Relaxed surfaces of ZrTe4 (P4/mcc)

Miller indices refer to the conventional cell with roughly a = 6.5 Å, c = 7.2 Å. A slab's termination, or an adsorbate's site, needn't be the most stable one. Unless it was free, the lattice is the bulk crystal's, which may come from another functional.

A (110) slab (16 Te and 4 Zr atoms), relaxed in RPBE with the first 8 atoms held:
20
Lattice="7.505 0 0 0 9.5447 0 0 0 24.1607" pbc="T T F"
Te 0 2.194 10.617
Te 3.753 7.35 10.617
Te 3.753 0.923 11.888
Te 0 8.622 11.888
Te 3.753 3.849 12.272
Te 0 5.695 12.272
Te 0 2.578 13.543
Te 3.753 6.967 13.543
Te 0 0.619 7.464
Te 3.753 8.926 7.464
Te 3.753 1.982 8.343
Te 0 7.563 8.343
Zr 1.876 0 9.744
Zr 5.629 0 9.744
Zr 1.876 4.772 14.417
Zr 5.629 4.772 14.417
Te 3.753 2.791 15.817
Te 0 6.754 15.817
Te 0 4.153 16.697
Te 3.753 5.391 16.697

A (110) slab with H added as an adsorbate (1 H, 16 Te and 4 Zr atoms), relaxed in RPBE with the first 10 atoms held:
21
Lattice="7.505 0 0 0 9.5447 0 0 0 24.1607" pbc="T T F"
Te 0 0.619 6.214
Te 3.753 8.926 6.214
Te 3.753 1.982 7.093
Te 0 7.563 7.093
Zr 1.876 0 8.494
Zr 5.629 0 8.494
Te 0 2.194 9.367
Te 3.753 7.35 9.367
Te 3.753 0.923 10.638
Te 0 8.622 10.638
Te 4.056 3.772 10.368
Te 7.501 5.766 10.59
H 2.367 4.115 10.807
Te 7.501 2.558 12.225
Te 3.739 7.034 12.224
Zr 5.634 4.82 12.852
Zr 1.809 4.856 12.878
Te 3.712 2.834 14.04
Te 7.474 6.801 14.214
Te 7.477 4.234 15.198
Te 3.735 5.343 15.179

A (110) slab with H added as an adsorbate (1 H, 16 Te and 4 Zr atoms), relaxed in RPBE with the first 10 atoms held:
21
Lattice="7.505 0 0 0 9.5447 0 0 0 24.1607" pbc="T T F"
Te 0 0.619 6.214
Te 3.753 8.926 6.214
Te 3.753 1.982 7.093
Te 0 7.563 7.093
Zr 1.876 0 8.494
Zr 5.629 0 8.494
Te 0 2.194 9.367
Te 3.753 7.35 9.367
Te 3.753 0.923 10.638
Te 0 8.622 10.638
Te 3.753 3.808 10.782
Te 0.001 5.715 10.756
Te 3.753 7.024 12.233
Te -0.001 2.54 12.392
Zr 1.862 4.804 13.02
Zr 5.643 4.805 13.021
Te 0.001 7.059 13.988
Te 3.753 2.898 14.386
Te 0 3.697 15.092
Te 3.752 5.475 15.319
H 7.501 6.877 15.674

A (110) slab with H added as an adsorbate (1 H, 16 Te and 4 Zr atoms), relaxed in RPBE with the first 10 atoms held:
21
Lattice="7.505 0 0 0 9.5447 0 0 0 24.1607" pbc="T T F"
Te 0 0.619 6.214
Te 3.753 8.926 6.214
Te 3.753 1.982 7.093
Te 0 7.563 7.093
Zr 1.876 0 8.494
Zr 5.629 0 8.494
Te 0 2.194 9.367
Te 3.753 7.35 9.367
Te 3.753 0.923 10.638
Te 0 8.622 10.638
Te 3.752 3.811 10.799
Te 0 5.721 10.755
Te 3.752 7.024 12.25
Te -0.001 2.532 12.394
Zr 1.839 4.813 13.046
Zr 5.664 4.813 13.046
H 0 8.161 13.186
Te -0.001 6.883 14.331
Te 3.752 2.895 14.367
Te 7.504 3.635 15.117
Te 3.752 5.457 15.328

A (110) slab with S added as an adsorbate (1 S, 16 Te and 4 Zr atoms), relaxed in RPBE with the first 10 atoms held:
21
Lattice="7.505 0 0 0 9.5447 0 0 0 24.1607" pbc="T T F"
Te 0 0.619 6.214
Te 3.753 8.926 6.214
Te 3.753 1.982 7.093
Te 0 7.563 7.093
Zr 1.876 0 8.494
Zr 5.629 0 8.494
Te 0 2.194 9.367
Te 3.753 7.35 9.367
Te 3.753 0.923 10.638
Te 0 8.622 10.638
Te 3.753 3.808 10.611
Te 0 5.747 10.618
Te 0 2.565 12.235
Te 3.753 7.042 12.199
Zr 1.896 4.801 12.889
Zr 5.609 4.801 12.889
Te 3.753 2.597 13.87
Te 0 6.752 14.194
Te 0 4.196 15.197
Te 3.753 5.711 15.229
S 3.753 3.458 16.224

A (110) slab with S added as an adsorbate (1 S, 16 Te and 4 Zr atoms), relaxed in RPBE with the first 10 atoms held:
21
Lattice="7.505 0 0 0 9.5447 0 0 0 24.1607" pbc="T T F"
Te 0 0.619 6.214
Te 3.753 8.926 6.214
Te 3.753 1.982 7.093
Te 0 7.563 7.093
Zr 1.876 0 8.494
Zr 5.629 0 8.494
Te 0 2.194 9.367
Te 3.753 7.35 9.367
Te 3.753 0.923 10.638
Te 0 8.622 10.638
Te 3.753 3.785 10.608
Te 0 5.743 10.756
Te 0 2.552 12.222
Te 3.753 7.038 12.216
Zr 1.939 4.769 12.863
Zr 5.566 4.769 12.863
Te 0 7.012 14.051
Te 3.753 2.801 14.242
Te 0 4.254 15.045
Te 3.753 5.377 15.213
S 0 8.458 15.827

A (110) slab (16 Te and 4 Zr atoms), relaxed in RPBE with the first 10 atoms held:
20
Lattice="7.505 0 0 0 9.5447 0 0 0 24.1607" pbc="T T F"
Te 0 0.619 6.214
Te 3.753 8.926 6.214
Te 3.753 1.982 7.093
Te 0 7.563 7.093
Zr 1.876 0 8.494
Zr 5.629 0 8.494
Te 0 2.194 9.367
Te 3.753 7.35 9.367
Te 3.753 0.923 10.638
Te 0 8.622 10.638
Te 3.753 3.793 10.51
Te 0 5.754 10.509
Te 0 2.529 12.204
Te 3.753 7.022 12.202
Zr 1.875 4.777 12.788
Zr 5.63 4.777 12.788
Te 3.753 2.8 14.077
Te 0 6.762 14.07
Te 0 4.228 15.137
Te 3.753 5.335 15.134
